Relaxed point defects in Ti4C3 (C2/m)

Each is one defect in a periodic cell, named by the atoms that it adds and removes. Nearby atoms may have rearranged, and its site needn't be the most stable one. Unless it was free, the lattice is the bulk crystal's, which may come from another functional.

Cu in place of one Ti atom (C27CuTi35), relaxed in r2SCAN:
63
Lattice="0 -9.2782 0 8.7688 0 4.6801 -8.0119 4.6391 4.6517" pbc="T T T"
C 0.011 -6.2 0.006
C 0.011 -3.074 0.006
C -0.002 0.002 0.047
C 2.295 -6.192 1.262
C 2.295 -3.082 1.262
Ti 0.362 -6.178 2.148
Ti 0.362 -3.096 2.148
Cu 0.405 0.002 2.08
Ti 2.781 -7.739 2.535
Ti -2.792 -6.17 2.53
Ti 2.813 -4.637 2.538
Ti -2.792 -3.104 2.53
Ti 2.781 -1.535 2.535
Ti -2.792 0.002 2.537
C 0.849 -7.721 3.412
C -4.723 -6.178 3.412
C 0.889 -4.637 3.427
C -4.723 -3.095 3.412
C 0.849 -1.553 3.412
C -4.712 0.002 3.415
Ti -0.918 -4.637 4.546
Ti -6.507 0.002 4.544
Ti 4.683 -6.188 4.561
Ti -6.512 -3.106 4.555
Ti 4.683 -3.086 4.561
Ti -0.905 -1.548 4.552
Ti 4.684 0.002 4.585
Ti -0.905 1.553 4.552
Ti -6.512 3.111 4.555
Ti -3.905 -4.637 4.739
C 3.185 -4.637 4.663
C -2.413 -3.092 4.669
C 3.186 -1.542 4.678
C -2.402 0.002 4.67
Ti 1.646 0.002 4.74
C 3.186 1.547 4.678
C -2.413 3.096 4.669
Ti 7.276 -7.732 4.773
Ti 1.685 -6.174 4.793
Ti 7.273 -4.637 4.795
Ti 1.685 -3.1 4.793
Ti -3.915 -1.547 4.768
Ti 7.276 -1.542 4.773
Ti -3.915 1.552 4.767
C -5.646 -4.637 5.9
C 5.471 -4.637 5.917
C -0.109 -3.089 5.917
C 5.51 -1.543 5.936
C -0.11 0.002 5.894
C 5.51 1.548 5.936
C -0.109 3.093 5.917
Ti 3.529 -4.637 6.805
Ti -2.05 -3.082 6.802
Ti 3.535 -1.545 6.813
Ti -2.056 0.002 6.808
Ti 3.535 1.549 6.813
Ti -2.05 3.086 6.802
Ti 0.395 -4.637 7.187
Ti 0.403 -1.534 7.191
Ti 0.403 1.539 7.191
C -1.548 -4.637 8.066
C -1.529 -1.543 8.083
C -1.529 1.547 8.083

Cu in place of one C atom (C26CuTi36), relaxed in r2SCAN:
63
Lattice="0 -9.2782 0 8.7688 0 4.6801 -8.0119 4.6391 4.6517" pbc="T T T"
C 0 -6.183 0
C 0 -3.095 0
Cu 0 0 0
C 2.195 0 1.204
C 2.33 -6.174 1.273
C 2.33 -3.104 1.273
Ti 0.372 -6.192 2.124
Ti 0.372 -3.087 2.124
Ti 0.366 0 2.314
Ti 2.827 -7.755 2.539
Ti -2.786 -6.179 2.515
Ti 2.821 -4.639 2.536
Ti -2.786 -3.099 2.515
Ti 2.827 -1.523 2.539
Ti -2.772 0 2.502
C -4.684 -6.193 3.417
C 0.874 -4.639 3.405
C -4.684 -3.085 3.417
C -4.694 0 3.411
C 0.897 -7.718 3.457
C 0.897 -1.56 3.457
Ti -0.947 -4.639 4.5
Ti -6.384 -2.948 4.549
Ti -6.497 0 4.539
Ti 4.683 0 4.542
Ti -6.384 2.948 4.549
Ti 4.641 -6.169 4.558
Ti 4.641 -3.109 4.558
Ti -0.911 -1.546 4.559
C -2.393 0 4.649
Ti -0.911 1.546 4.559
C -2.416 -6.188 4.655
C 3.15 -4.639 4.683
C -2.416 -3.091 4.655
C 3.173 -1.549 4.677
C 3.173 1.549 4.677
Ti 7.141 -7.588 4.782
Ti 1.667 -6.185 4.773
Ti -3.926 -4.639 4.789
Ti 7.254 -4.639 4.792
Ti 1.667 -3.093 4.773
Ti 7.141 -1.691 4.782
Ti -3.884 -1.53 4.774
Ti 1.704 0 4.831
Ti -3.884 1.53 4.774
C 5.45 -4.639 5.921
C -0.14 -3.079 5.875
C 5.441 -1.554 5.914
C -0.117 0 5.927
C 5.441 1.554 5.914
C -0.14 3.079 5.875
Ti 3.529 -4.639 6.83
Ti -2.07 -3.116 6.793
Ti 3.543 -1.54 6.817
Ti -2.064 0 6.796
Ti 3.543 1.54 6.817
Ti -2.07 3.116 6.793
Ti 0.391 -4.639 7.018
Ti 0.385 -1.553 7.208
Ti 0.385 1.553 7.208
C -1.438 -4.639 8.128
C -1.574 -1.535 8.058
C -1.574 1.535 8.058

Al in place of one Ti atom (AlC27Ti35), relaxed in r2SCAN:
63
Lattice="0 -9.2782 0 8.7688 0 4.6801 -8.0119 4.6391 4.6517" pbc="T T T"
C 0.002 -6.193 0.006
C 0.002 -3.085 0.006
C 0.004 0 0.064
C 2.286 -6.193 1.252
C 2.286 -3.085 1.252
Ti 0.356 -6.18 2.15
Ti 0.356 -3.098 2.15
Al 0.397 0 2.136
Ti 2.787 -7.743 2.526
Ti -2.784 -6.179 2.522
Ti 2.812 -4.639 2.527
Ti -2.784 -3.099 2.522
Ti 2.787 -1.535 2.526
Ti -2.798 0 2.527
C 0.864 -7.731 3.418
C -4.719 -6.182 3.408
C 0.887 -4.639 3.423
C -4.719 -3.096 3.408
C 0.864 -1.547 3.418
C -4.718 0 3.409
Ti -0.921 -4.639 4.548
Ti -6.513 -3.099 4.536
Ti -0.912 -1.546 4.543
Ti -6.515 0 4.539
Ti -0.912 1.546 4.543
Ti -6.513 3.099 4.536
Ti 4.676 -6.187 4.56
Ti 4.676 -3.091 4.56
Ti 4.674 0 4.568
C 3.181 -7.732 4.671
Ti -3.916 -4.639 4.745
C 3.178 -4.639 4.662
C -2.42 -3.091 4.664
C 3.181 -1.546 4.671
C -2.414 0 4.664
C -2.42 3.091 4.664
Ti 7.276 -7.736 4.787
Ti 1.68 -6.185 4.79
Ti 7.27 -4.639 4.791
Ti 1.68 -3.093 4.79
Ti -3.92 -1.546 4.767
Ti 7.276 -1.542 4.787
Ti 1.663 0 4.772
Ti -3.92 1.546 4.767
C -5.67 -4.639 5.895
C 5.469 -4.639 5.915
C -0.118 -3.094 5.913
C 5.487 -1.545 5.928
C -0.122 0 5.9
C 5.487 1.545 5.928
C -0.118 3.094 5.913
Ti 3.53 -4.639 6.806
Ti -2.054 -3.087 6.804
Ti 3.533 -1.546 6.808
Ti -2.059 0 6.803
Ti 3.533 1.546 6.808
Ti -2.054 3.087 6.804
Ti 0.39 -4.639 7.19
Ti 0.397 -1.543 7.188
Ti 0.397 1.543 7.188
C -1.546 -4.639 8.073
C -1.536 -1.546 8.082
C -1.536 1.546 8.082

Al in place of one C atom (AlC26Ti36), relaxed in r2SCAN:
63
Lattice="0 -9.2782 0 8.7688 0 4.6801 -8.0119 4.6391 4.6517" pbc="T T T"
C 0.004 -6.134 0.002
C 0.004 -3.14 0.002
C 2.119 0.002 1.164
C 2.338 -6.171 1.284
C 2.338 -3.103 1.284
Ti 0.373 -6.196 2.129
Ti 0.373 -3.077 2.129
Ti 0.35 0.002 2.358
Ti 2.823 -7.761 2.532
Ti -2.79 -6.167 2.521
Ti 2.827 -4.637 2.544
Ti -2.79 -3.107 2.521
Ti 2.823 -1.513 2.532
Ti -2.751 0.002 2.493
C -4.676 -6.197 3.413
C 0.876 -4.637 3.397
C -4.676 -3.076 3.413
C -4.68 0.002 3.411
C 0.905 -7.712 3.472
C 0.905 -1.562 3.472
Ti -0.95 -4.637 4.491
Ti -6.379 -2.908 4.529
Ti -6.491 0.002 4.543
Ti 4.703 0.002 4.541
Ti -6.379 2.912 4.529
Ti 4.643 -6.166 4.559
Ti 4.643 -3.107 4.559
Ti -0.908 -1.544 4.566
C -2.389 0.002 4.644
Ti -0.908 1.548 4.566
C 3.183 -7.729 4.672
C -2.418 -6.183 4.662
Al -8.006 -4.637 4.653
C 3.154 -4.637 4.69
C -2.418 -3.09 4.662
C 3.183 -1.544 4.672
Ti 7.145 -7.548 4.805
Ti 1.673 -6.183 4.769
Ti -3.939 -4.637 4.794
Ti 7.256 -4.637 4.792
Ti 1.673 -3.091 4.769
Ti 7.145 -1.725 4.805
Ti -3.878 -1.527 4.775
Ti 1.715 0.002 4.843
Ti -3.878 1.532 4.775
C 5.444 -4.637 5.924
C -0.14 -3.073 5.863
C 5.441 -1.558 5.921
C -0.111 0.002 5.938
C 5.441 1.563 5.921
C -0.14 3.077 5.863
Ti 3.516 -4.637 6.841
Ti -2.058 -3.122 6.803
Ti 3.555 -1.528 6.814
Ti -2.062 0.002 6.792
Ti 3.555 1.532 6.814
Ti -2.058 3.126 6.803
Ti 0.414 -4.637 6.977
Ti 0.392 -1.558 7.206
Ti 0.392 1.562 7.206
C -1.573 -1.532 8.051
C -1.573 1.537 8.051
C -1.356 -4.637 8.17

Rh in place of one Ti atom (C27RhTi35), relaxed in r2SCAN:
63
Lattice="0 -9.2782 0 8.7688 0 4.6801 -8.0119 4.6391 4.6517" pbc="T T T"
C 2.298 -6.192 1.266
C 2.298 -3.086 1.266
Rh 0.333 0 2.039
Ti 0.352 -6.193 2.127
Ti 0.352 -3.085 2.127
Ti 2.785 -7.73 2.546
Ti -2.8 -6.168 2.531
Ti 2.805 -4.639 2.542
Ti -2.8 -3.11 2.531
Ti 2.785 -1.548 2.546
Ti -2.75 0 2.535
C 0.857 -7.72 3.427
C -4.733 -6.18 3.407
C 0.87 -4.639 3.416
C -4.733 -3.098 3.407
C 0.857 -1.558 3.427
C -4.707 0 3.419
Ti -0.919 -4.639 4.54
Ti -0.916 -1.539 4.547
Ti -6.512 0 4.546
Ti -0.916 1.539 4.547
Ti 4.678 -6.191 4.562
Ti -6.505 -3.093 4.56
Ti 4.678 -3.087 4.562
Ti 4.687 0 4.599
Ti -6.505 3.093 4.56
Ti -3.914 -4.639 4.749
C 3.173 -4.639 4.665
C -2.42 -3.092 4.666
C 3.192 -1.543 4.678
C -2.428 0 4.685
Ti 1.645 0 4.744
C 3.192 1.543 4.678
C -2.42 3.092 4.666
Ti 7.266 -7.732 4.786
Ti 1.668 -6.183 4.773
Ti 7.271 -4.639 4.801
Ti 1.668 -3.096 4.773
Ti -3.918 -1.548 4.77
Ti 7.266 -1.546 4.786
Ti -3.918 1.548 4.77
C -5.645 -4.639 5.901
C 5.462 -4.639 5.92
C -0.117 -3.091 5.914
C 5.504 -1.548 5.941
C -0.112 0 5.894
C 5.504 1.548 5.941
C -0.117 3.091 5.914
Ti 3.528 -4.639 6.797
Ti -2.054 -3.083 6.796
Ti 3.541 -1.538 6.814
Ti -2.057 0 6.815
Ti 3.541 1.538 6.814
Ti -2.054 3.083 6.796
Ti 0.388 -4.639 7.199
Ti 0.399 -1.542 7.19
Ti 0.399 1.542 7.19
C -1.557 -4.639 8.072
C -1.533 -1.546 8.088
C -1.533 1.546 8.088
C 0.778 -4.639 9.303
C 0.768 -1.552 9.32
C 0.768 1.552 9.32

Rh in place of one C atom (C26RhTi36), relaxed in r2SCAN:
63
Lattice="0 -9.2782 0 8.7688 0 4.6801 -8.0119 4.6391 4.6517" pbc="T T T"
Rh 3.25 0.001 1.807
Ti 0.323 -6.163 2.12
Ti 0.323 -3.111 2.12
Ti 0.395 0.002 2.163
Ti -2.763 -6.214 2.463
Ti 2.782 -4.637 2.506
Ti -2.763 -3.059 2.463
Ti -2.781 0.002 2.504
Ti 2.818 -7.353 2.739
Ti 2.817 -1.922 2.74
C 0.841 -7.7 3.417
C -4.726 -6.184 3.375
C 0.862 -4.637 3.425
C -4.726 -3.09 3.375
C 0.841 -1.574 3.417
C -4.712 0.002 3.411
Ti -3.728 -4.637 4.5
Ti -0.882 -4.637 4.546
Ti -6.532 -3.044 4.502
Ti -6.539 0.002 4.494
Ti 4.64 0.002 4.529
Ti -6.532 3.048 4.501
C -2.365 -6.209 4.575
Ti 4.681 -6.164 4.578
C -2.365 -3.064 4.575
Ti 4.682 -3.109 4.579
Ti -0.927 -1.526 4.551
Ti -0.927 1.531 4.551
C -7.913 -4.637 4.689
C 3.168 -4.637 4.654
Ti -3.922 -1.548 4.747
C -2.445 0.003 4.66
Ti -3.922 1.553 4.747
Ti 7.247 -7.742 4.769
Ti 1.625 -6.14 4.837
Ti 7.258 -4.637 4.775
Ti 1.625 -3.133 4.837
C 3.124 -1.559 4.767
Ti 7.247 -1.531 4.769
Ti 1.665 0.002 4.765
C 3.124 1.563 4.767
C -5.761 -1.507 5.839
C -5.761 1.512 5.839
C 5.466 -4.637 5.915
C -0.164 -3.095 5.919
C 5.459 -1.527 5.891
C -0.137 0.002 5.907
C 5.459 1.532 5.891
C -0.164 3.1 5.919
Ti 3.519 -4.637 6.783
Ti -2.106 -3.109 6.774
Ti 3.53 -1.538 6.826
Ti -2.092 0.002 6.808
Ti 3.53 1.543 6.825
Ti -2.106 3.113 6.774
Ti 0.366 -4.637 7.214
Ti 0.362 -1.546 7.186
Ti 0.362 1.55 7.186
C -1.543 -4.637 8.081
C -1.562 -1.554 8.074
C -1.562 1.558 8.074
C 0.735 -1.548 9.314
C 0.735 1.552 9.314

Ag in place of one Ti atom (AgC27Ti35), relaxed in r2SCAN:
63
Lattice="0 -9.2782 0 8.7688 0 4.6801 -8.0119 4.6391 4.6517" pbc="T T T"
C 0.011 -6.206 0.009
C 0.011 -3.072 0.009
C 2.291 -6.197 1.266
C 2.291 -3.081 1.266
Ag 0.061 0 2.113
Ti 0.366 -6.175 2.158
Ti 0.366 -3.103 2.158
Ti 2.78 -7.742 2.539
Ti -2.791 -6.177 2.521
Ti 2.818 -4.639 2.537
Ti -2.791 -3.101 2.521
Ti 2.78 -1.536 2.539
Ti -2.809 0 2.537
C -4.721 -6.179 3.406
C 0.897 -4.639 3.434
C -4.721 -3.099 3.406
C -4.724 0 3.417
C 0.887 -7.678 3.469
C 0.887 -1.6 3.469
Ti -0.922 -4.639 4.54
Ti -6.505 -3.114 4.549
Ti -6.512 0 4.549
Ti -6.505 3.114 4.549
Ti 4.683 -6.192 4.559
Ti 4.683 -3.086 4.559
Ti -0.904 -1.551 4.561
Ti 4.683 0 4.585
Ti -0.904 1.551 4.561
Ti 7.266 -7.732 4.748
Ti -3.895 -4.639 4.718
C 3.203 -4.639 4.654
C -2.414 -3.091 4.661
C 3.196 -1.545 4.686
Ti 7.266 -1.546 4.748
C -2.418 0 4.675
C 3.196 1.545 4.686
C -2.414 3.091 4.661
Ti 1.691 -6.167 4.811
Ti 7.275 -4.639 4.796
Ti 1.691 -3.111 4.811
Ti -3.919 -1.549 4.767
Ti 1.658 0 4.761
Ti -3.919 1.549 4.767
C -5.595 -4.639 5.898
C 5.475 -4.639 5.915
C -0.119 -3.082 5.911
C 5.506 -1.545 5.931
C -0.112 0 5.897
C 5.506 1.545 5.931
C -0.119 3.082 5.911
Ti 3.53 -4.639 6.797
Ti -2.056 -3.078 6.792
Ti 3.529 -1.548 6.813
Ti -2.056 0 6.808
Ti 3.529 1.548 6.813
Ti -2.056 3.078 6.792
Ti 0.379 -4.639 7.15
Ti 0.403 -1.534 7.194
Ti 0.403 1.534 7.194
C -1.567 -4.639 8.05
C -1.53 -1.543 8.081
C -1.53 1.543 8.081
C 0.784 -4.639 9.238

Ag in place of one C atom (AgC26Ti36), relaxed in r2SCAN:
63
Lattice="0 -9.2782 0 8.7688 0 4.6801 -8.0119 4.6391 4.6517" pbc="T T T"
C 0.004 -6.202 0.002
C 0.004 -3.072 0.002
C 2.238 0.002 1.236
C 2.356 -6.159 1.288
C 2.356 -3.114 1.288
Ti 0.384 -6.179 2.12
Ti 0.384 -3.095 2.12
Ti 0.403 0.002 2.392
Ti -2.782 -6.177 2.507
Ti -2.782 -3.097 2.507
Ti -2.764 0.002 2.494
Ti 2.846 -7.745 2.556
Ti 2.835 -4.637 2.552
Ti 2.846 -1.528 2.556
C -4.661 -6.192 3.424
C 0.882 -4.637 3.408
C -4.661 -3.082 3.424
C -4.683 0.002 3.414
C 0.913 -7.701 3.472
C 0.913 -1.572 3.472
Ti -0.956 -4.637 4.475
Ti -6.477 0.002 4.544
Ti 4.677 0.002 4.54
C -2.403 -6.186 4.642
Ti 4.624 -6.158 4.561
C -2.403 -3.088 4.641
Ti 4.624 -3.116 4.561
Ti -6.313 -2.893 4.569
Ti -0.903 -1.539 4.554
C -2.381 0.002 4.638
Ti -0.903 1.544 4.554
Ti -6.313 2.898 4.569
C 3.145 -4.637 4.698
C 3.168 -1.547 4.693
C 3.168 1.551 4.693
Ti 7.079 -7.535 4.768
Ti 1.667 -6.179 4.779
Ti -3.913 -4.637 4.796
Ti 7.242 -4.637 4.791
Ti 1.667 -3.095 4.779
Ti 7.079 -1.739 4.768
Ti -3.859 -1.519 4.775
Ti -3.859 1.523 4.775
Ti 1.72 0.002 4.858
C 5.447 -4.637 5.921
C -0.15 -3.06 5.86
C 5.426 -1.552 5.912
C -0.117 0.002 5.927
C 5.426 1.557 5.912
C -0.149 3.065 5.861
Ti 3.528 -4.637 6.841
Ti -2.082 -3.106 6.78
Ti 3.546 -1.538 6.828
Ti -2.069 0.002 6.784
Ti 3.546 1.542 6.827
Ti -2.081 3.111 6.78
Ti 0.36 -4.637 6.935
Ti 0.381 -1.54 7.215
Ti 0.381 1.545 7.215
C -1.59 -1.521 8.048
C -1.59 1.525 8.048
C -1.473 -4.637 8.099
Ag 0.765 -4.637 9.325

P in place of one Ti atom (C27PTi35), relaxed in r2SCAN:
63
Lattice="0 -9.2782 0 8.7688 0 4.6801 -8.0119 4.6391 4.6517" pbc="T T T"
C -0.009 -6.2 0.016
C -0.009 -3.078 0.016
C 2.285 -6.191 1.258
C 2.285 -3.087 1.258
C 2.145 0 1.294
Ti 0.358 -6.154 2.134
Ti 0.358 -3.124 2.134
P 0.644 0 2.394
Ti 2.813 -7.724 2.534
Ti -2.795 -6.165 2.538
Ti 2.815 -4.639 2.537
Ti -2.795 -3.113 2.538
Ti 2.813 -1.554 2.534
Ti -2.792 0 2.532
C -4.733 -6.18 3.423
C 0.892 -4.639 3.429
C -4.733 -3.098 3.423
C 0.842 -1.511 3.404
C -4.704 0 3.412
C 0.842 1.511 3.404
Ti -0.94 -4.639 4.525
Ti -6.537 -3.09 4.509
Ti -6.509 0 4.545
Ti -6.537 3.09 4.509
Ti 4.685 -6.187 4.564
Ti 4.685 -3.091 4.564
Ti -0.935 -1.56 4.571
Ti 4.698 0 4.571
Ti -0.935 1.56 4.571
Ti 7.284 -7.752 4.74
C 3.197 -7.732 4.676
C 3.181 -4.639 4.667
C -2.443 -3.102 4.669
C 3.197 -1.546 4.676
Ti 7.284 -1.526 4.74
C -2.395 0 4.665
C -2.443 3.102 4.669
Ti 1.693 -6.191 4.789
Ti -3.945 -4.639 4.798
Ti 7.265 -4.639 4.791
Ti 1.693 -3.087 4.789
Ti -3.931 -1.55 4.775
Ti 1.693 0 4.816
Ti -3.931 1.55 4.775
C 5.469 -4.639 5.916
C -0.135 -3.073 5.882
C 5.523 -1.545 5.935
C -0.115 0 5.913
C 5.523 1.545 5.935
C -0.135 3.073 5.882
Ti 3.529 -4.639 6.813
Ti -2.073 -3.096 6.793
Ti 3.54 -1.544 6.811
Ti -2.066 0 6.805
Ti 3.54 1.544 6.811
Ti -2.073 3.096 6.793
Ti 0.389 -4.639 7.087
Ti 0.392 -1.543 7.187
Ti 0.392 1.543 7.187
C -1.545 -4.639 8.055
C -1.536 -1.55 8.079
C -1.536 1.55 8.079
C 0.787 -4.639 9.146

P in place of one C atom (C26PTi36), relaxed in r2SCAN:
63
Lattice="0 -9.2782 0 8.7688 0 4.6801 -8.0119 4.6391 4.6517" pbc="T T T"
P 0.003 -9.276 0.003
C 0.004 -3.125 0.001
C 2.326 -6.169 1.273
C 2.326 -3.104 1.273
C 2.304 0.002 1.27
Ti 0.371 -6.178 2.141
Ti 0.371 -3.095 2.141
Ti 0.401 0.002 2.288
Ti 2.838 -7.724 2.547
Ti -2.782 -6.175 2.516
Ti 2.828 -4.637 2.544
Ti -2.782 -3.099 2.516
Ti 2.838 -1.55 2.546
Ti -2.758 0.002 2.505
C -4.688 -6.189 3.416
C 0.884 -4.637 3.414
C -4.688 -3.085 3.416
C -4.689 0.002 3.412
C 0.907 -7.709 3.452
C 0.907 -1.564 3.452
Ti -0.94 -4.637 4.507
Ti -0.91 -1.539 4.549
Ti -6.495 0.002 4.543
Ti -0.91 1.544 4.549
C -2.411 -6.185 4.649
Ti 4.653 -6.17 4.561
C -2.41 -3.089 4.649
Ti 4.653 -3.104 4.561
Ti -6.413 -2.972 4.555
C -2.403 0.002 4.649
Ti 4.681 0.002 4.554
Ti -6.413 2.976 4.555
C 3.167 -4.637 4.685
C -8.008 -1.51 4.653
C 3.176 -1.545 4.685
C 3.176 1.55 4.686
Ti 7.176 -7.61 4.78
Ti 1.675 -6.178 4.785
Ti -3.916 -4.637 4.781
Ti 7.261 -4.637 4.792
Ti 1.675 -3.095 4.785
Ti 7.176 -1.664 4.78
Ti -3.888 -1.531 4.773
Ti 1.706 0.002 4.828
Ti -3.888 1.536 4.773
C 5.454 -4.637 5.923
C -0.142 -3.071 5.882
C 5.452 -1.55 5.918
C -0.119 0.002 5.92
C 5.452 1.554 5.918
C -0.142 3.075 5.882
Ti 3.523 -4.637 6.829
Ti -2.073 -3.085 6.788
Ti 3.546 -1.536 6.819
Ti -2.063 0.002 6.791
Ti 3.546 1.54 6.819
Ti -2.073 3.09 6.788
Ti 0.364 -4.637 7.048
Ti 0.394 -1.539 7.193
Ti 0.395 1.544 7.194
C -1.539 -4.637 8.065
C -1.561 -1.531 8.06
C -1.561 1.535 8.06

Bi in place of one Ti atom (BiC27Ti35), relaxed in r2SCAN:
63
Lattice="0 -9.2782 0 8.7688 0 4.6801 -8.0119 4.6391 4.6517" pbc="T T T"
C 0 -6.191 0.014
C 0 -3.087 0.014
C 2.299 -6.189 1.274
C 2.299 -3.089 1.274
Bi -0.048 0 2.078
Ti 0.379 -6.179 2.169
Ti 0.379 -3.1 2.169
Ti 2.803 -7.749 2.547
Ti -2.783 -6.18 2.524
Ti 2.831 -4.639 2.538
Ti -2.783 -3.098 2.524
Ti 2.803 -1.53 2.547
Ti -2.842 0 2.537
C -4.723 -6.179 3.409
C 0.909 -4.639 3.437
C -4.723 -3.099 3.409
C -4.736 0 3.42
C 0.931 -7.678 3.527
C 0.931 -1.6 3.527
Ti -0.931 -4.639 4.526
Ti 4.685 -6.186 4.566
Ti -6.494 -3.096 4.554
Ti 4.685 -3.092 4.566
Ti -0.907 -1.56 4.584
Ti -6.515 0 4.564
Ti 4.679 0 4.57
Ti -0.907 1.56 4.584
Ti -6.494 3.096 4.554
C 3.208 -7.727 4.686
Ti 7.257 -7.729 4.722
Ti -3.903 -4.639 4.735
C 3.21 -4.639 4.657
C -2.426 -3.09 4.662
C 3.208 -1.551 4.686
Ti 7.257 -1.55 4.722
C -2.423 0 4.696
C -2.426 3.09 4.662
Ti 1.701 -6.168 4.824
Ti 7.278 -4.639 4.802
Ti 1.701 -3.11 4.824
Ti -3.922 -1.545 4.771
Ti 1.68 0 4.806
Ti -3.922 1.545 4.771
C -5.622 -4.639 5.907
C 5.478 -4.639 5.925
C -0.136 -3.069 5.894
C 5.496 -1.547 5.92
C -0.111 0 5.925
C 5.496 1.547 5.92
C -0.136 3.069 5.894
Ti 3.529 -4.639 6.802
Ti -2.074 -3.087 6.786
Ti 3.53 -1.548 6.814
Ti -2.055 0 6.815
Ti 3.53 1.548 6.814
Ti -2.074 3.087 6.786
Ti 0.355 -4.639 7.085
Ti 0.4 -1.541 7.198
Ti 0.4 1.541 7.198
C -1.567 -4.639 8.042
C -1.536 -1.548 8.081
C -1.536 1.548 8.081
C 0.88 -4.639 9.021

Bi in place of one C atom (BiC26Ti36), relaxed in r2SCAN:
63
Lattice="0 -9.2782 0 8.7688 0 4.6801 -8.0119 4.6391 4.6517" pbc="T T T"
Ti 0.291 -6.17 2.114
Ti 0.291 -3.103 2.114
Ti 0.25 0.002 2.187
Ti -2.749 -6.243 2.413
Ti -2.75 -3.031 2.413
Ti 2.75 -4.636 2.5
Ti -2.77 0.002 2.517
Ti 2.72 -7.227 2.858
Ti 2.72 -2.046 2.857
C 0.809 -7.71 3.418
C -4.722 -6.192 3.353
C 0.824 -4.637 3.427
C -4.722 -3.081 3.353
C 0.809 -1.564 3.418
C -4.702 0.002 3.433
Ti -3.623 -4.637 4.28
C -2.316 -6.218 4.506
C -2.316 -3.056 4.506
Ti -6.557 -3.002 4.452
Ti -6.544 0.002 4.491
Ti -6.557 3.006 4.452
Ti 4.685 -6.168 4.573
Ti -0.869 -4.637 4.579
C 3.166 -4.637 4.639
Ti 4.685 -3.105 4.573
Ti -0.937 -1.513 4.559
Ti 4.648 0.002 4.571
Ti -0.937 1.518 4.559
C -7.863 -4.637 4.708
Ti -3.932 -1.555 4.745
C -2.467 0.002 4.672
Ti -3.932 1.559 4.745
Ti 7.24 -7.748 4.77
Ti 7.252 -4.637 4.772
C 3.099 -1.578 4.812
Ti 7.24 -1.526 4.769
Ti 1.637 0.002 4.769
C 3.099 1.583 4.812
Ti 1.608 -6.111 4.861
Ti 1.608 -3.163 4.86
C -5.779 -1.514 5.832
C -5.779 1.519 5.832
C 5.461 -4.637 5.899
C -0.156 -3.087 5.943
C 5.451 -1.512 5.876
C -0.136 0.002 5.916
C 5.451 1.516 5.876
C -0.156 3.092 5.943
Bi -4.396 -4.636 6.566
Ti 3.514 -4.637 6.751
Ti -2.054 -3.071 6.76
Ti 3.532 -1.524 6.83
Ti -2.091 0.002 6.808
Ti 3.532 1.529 6.831
Ti -2.055 3.075 6.76
Ti 0.377 -4.637 7.231
Ti 0.377 -1.537 7.19
Ti 0.377 1.541 7.19
C -1.543 -4.637 8.083
C -1.556 -1.549 8.079
C -1.557 1.554 8.079
C 0.723 -1.548 9.312
C 0.723 1.552 9.312

W in place of one Ti atom (C27Ti35W), relaxed in r2SCAN:
63
Lattice="0 -9.2782 0 8.7688 0 4.6801 -8.0119 4.6391 4.6517" pbc="T T T"
C 2.315 0 1.241
C 2.288 -6.184 1.252
C 2.288 -3.094 1.252
Ti 0.359 -6.186 2.144
Ti 0.359 -3.092 2.144
Ti 0.384 0 2.128
Ti 2.828 -7.725 2.531
Ti -2.776 -6.174 2.502
Ti 2.813 -4.639 2.529
Ti -2.776 -3.104 2.502
Ti 2.828 -1.553 2.531
Ti -2.778 0 2.526
C 0.882 -7.731 3.419
C -4.711 -6.173 3.421
C 0.881 -4.639 3.426
C -4.711 -3.106 3.421
C 0.882 -1.548 3.419
C -4.712 0 3.413
Ti -6.515 -3.088 4.543
Ti -0.927 -1.555 4.548
Ti -6.513 0 4.541
Ti -0.927 1.555 4.548
Ti -6.515 3.088 4.543
C -2.414 -6.182 4.646
Ti 4.673 -6.186 4.553
Ti -0.903 -4.639 4.555
C -2.414 -3.097 4.646
Ti 4.673 -3.092 4.553
Ti 4.675 0 4.58
C 8.764 -6.184 4.68
C 3.175 -4.639 4.665
C 8.764 -3.095 4.68
C 3.178 -1.545 4.675
C -2.421 0 4.662
C 3.178 1.545 4.675
Ti 7.267 -7.732 4.792
Ti 1.678 -6.187 4.786
W -3.907 -4.639 4.772
Ti 7.268 -4.639 4.786
Ti 1.678 -3.091 4.786
Ti -3.925 -1.551 4.781
Ti 7.267 -1.547 4.792
Ti 1.674 0 4.779
Ti -3.925 1.551 4.781
C 5.465 -4.639 5.902
C -0.128 -3.096 5.916
C 5.475 -1.548 5.93
C -0.125 0 5.912
C 5.475 1.548 5.93
C -0.128 3.096 5.916
Ti 3.537 -4.639 6.796
Ti -2.07 -3.108 6.805
Ti 3.539 -1.559 6.82
Ti -2.065 0 6.802
Ti 3.539 1.559 6.82
Ti -2.07 3.108 6.805
Ti 0.396 -4.639 7.194
Ti 0.391 -1.549 7.189
Ti 0.391 1.549 7.189
C -1.545 -4.639 8.095
C -1.541 -1.55 8.074
C -1.541 1.55 8.074
C 0.757 -4.639 9.325
